Relaxed structures: Im-3m Li(111) on Fm-3m La(111)

4 cells of Li(111) on 7 of La(111), with [1-10] along [2-31]; the film is strained by +0.1% and +0.1% in the plane and +0.1% along its normal. The learned potential PET-MAD placed the film on the substrate, for up to three pairs of terminations. DFT then relaxed up to 6 Å on each side of the interface, with the rest of the substrate held and the rest of the film rigid, and the same atoms of each slab alone.

The interface (La28Li48), relaxed in r2SCAN+rVV10:
76
Lattice="-1.8578 9.6535 0 -7.4313 -6.4357 0 0 0 34.56" pbc="T T F"
La -5.57 -3.228 6.526
La -7.428 -0.01 6.526
La -3.712 -0.01 6.526
La -9.286 3.208 6.526
La -5.57 3.208 6.526
La -1.854 3.208 6.526
La -3.712 6.426 6.526
La -7.425 -2.156 9.321
La -3.709 -2.156 9.321
La -5.567 1.062 9.321
La -1.851 1.062 9.321
La -7.425 4.279 9.321
La -3.709 4.279 9.321
La -1.851 7.497 9.321
La -5.352 3.104 12.227
La -5.418 -3.095 12.328
La -7.184 0.049 12.432
La -3.49 6.275 12.41
La -3.577 0.318 12.508
La -1.423 3.329 12.539
La -9.216 3 12.691
La -3.31 -1.947 15.031
La -6.93 4.362 15.047
La -3.422 3.862 15.156
La -1.532 1.124 15.438
La -5.851 1.224 15.452
La -1.767 6.761 15.51
La -6.629 -2.163 15.589
Li -8.776 2.684 17.539
Li -5.212 5.449 17.628
Li -4.013 0.214 17.733
Li -1.276 3.699 17.855
Li -2.087 -1.674 18.239
Li -6.247 -4.394 18.301
Li -3.849 2.965 18.307
Li -7.18 -0.02 18.437
Li -6.405 2.769 19.047
Li -5.097 -2 19.109
Li -2.545 5.791 19.216
Li -1.551 1.113 19.258
Li -9.05 2.067 20.398
Li -7.833 -2.593 20.507
Li -4.438 0.716 20.497
Li -5.326 5.371 20.495
Li -2.57 -1.505 21.238
Li -3.273 3.338 21.233
Li -6.238 -4.894 21.281
Li -7.122 0.092 21.382
Li -5.27 -2.118 22.321
Li -6.136 2.769 22.282
Li -2.505 6.003 22.327
Li -1.568 1.127 22.353
Li -8.048 -2.609 23.456
Li -4.332 0.609 23.456
Li -8.977 2.218 23.456
Li -5.261 5.436 23.456
Li -6.184 -4.753 24.328
Li -2.468 -1.535 24.328
Li -7.113 0.074 24.328
Li -3.397 3.292 24.328
Li -5.253 -2.069 25.459
Li -1.538 1.149 25.459
Li -6.182 2.758 25.459
Li -2.467 5.976 25.459
Li -8.043 -2.607 26.488
Li -4.327 0.61 26.488
Li -8.971 2.219 26.488
Li -5.256 5.437 26.488
Li -6.181 -4.747 27.145
Li -2.465 -1.529 27.145
Li -7.11 0.08 27.145
Li -3.394 3.297 27.145
Li -5.249 -2.065 28.485
Li -1.534 1.152 28.485
Li -6.178 2.761 28.485
Li -2.463 5.979 28.485

The slab of Fm-3m La(111) alone (La28), relaxed in r2SCAN+rVV10:
28
Lattice="-1.8578 9.6535 0 -7.4313 -6.4357 0 0 0 21.6" pbc="T T F"
La -5.57 -3.228 6.504
La -7.428 -0.01 6.504
La -3.712 -0.01 6.504
La -9.286 3.208 6.504
La -5.57 3.208 6.504
La -1.854 3.208 6.504
La -3.712 6.426 6.504
La -7.425 -2.156 9.299
La -3.709 -2.156 9.299
La -5.567 1.062 9.299
La -1.851 1.062 9.299
La -7.425 4.279 9.299
La -3.709 4.279 9.299
La -1.851 7.497 9.299
La -7.779 -4.197 12.39
La -5.914 -0.975 12.392
La -2.197 -0.99 12.381
La -7.776 2.248 12.386
La -4.058 2.233 12.379
La -2.202 5.447 12.39
La -5.917 5.455 12.383
La -5.717 -3.386 15.206
La -7.578 -0.156 15.211
La -3.862 -0.18 15.183
La -5.72 3.043 15.192
La -2.001 3.051 15.194
La -3.866 6.26 15.182
La -2.001 9.494 15.206

The strained slab of Im-3m Li(111) alone (Li48), relaxed in r2SCAN+rVV10:
48
Lattice="-1.8578 9.6535 0 -7.4313 -6.4357 0 0 0 25.6" pbc="T T F"
Li -8.078 -2.651 7.208
Li -4.363 0.566 7.208
Li -9.007 2.175 7.208
Li -5.292 5.393 7.208
Li -6.218 -4.795 8.443
Li -2.503 -1.577 8.443
Li -7.147 0.032 8.443
Li -3.432 3.249 8.443
Li -5.288 -2.115 9.142
Li -1.573 1.103 9.142
Li -6.217 2.712 9.142
Li -2.502 5.93 9.142
Li -8.074 -2.655 10.247
Li -4.358 0.563 10.247
Li -9.003 2.172 10.247
Li -5.287 5.39 10.247
Li -6.213 -4.799 11.315
Li -2.497 -1.582 11.315
Li -7.142 0.027 11.315
Li -3.426 3.245 11.315
Li -5.282 -2.12 12.233
Li -1.566 1.098 12.233
Li -6.211 2.707 12.233
Li -2.495 5.925 12.233
Li -8.066 -2.657 13.316
Li -4.351 0.56 13.316
Li -8.995 2.169 13.316
Li -5.28 5.387 13.316
Li -6.202 -4.801 14.188
Li -2.487 -1.583 14.188
Li -7.131 0.026 14.188
Li -3.416 3.243 14.188
Li -5.272 -2.117 15.319
Li -1.556 1.1 15.319
Li -6.201 2.709 15.319
Li -2.485 5.927 15.319
Li -8.061 -2.656 16.348
Li -4.345 0.562 16.348
Li -8.99 2.171 16.348
Li -5.274 5.389 16.348
Li -6.199 -4.796 17.004
Li -2.484 -1.578 17.004
Li -7.128 0.031 17.004
Li -3.413 3.249 17.004
Li -5.268 -2.114 18.345
Li -1.552 1.104 18.345
Li -6.197 2.713 18.345
Li -2.481 5.931 18.345
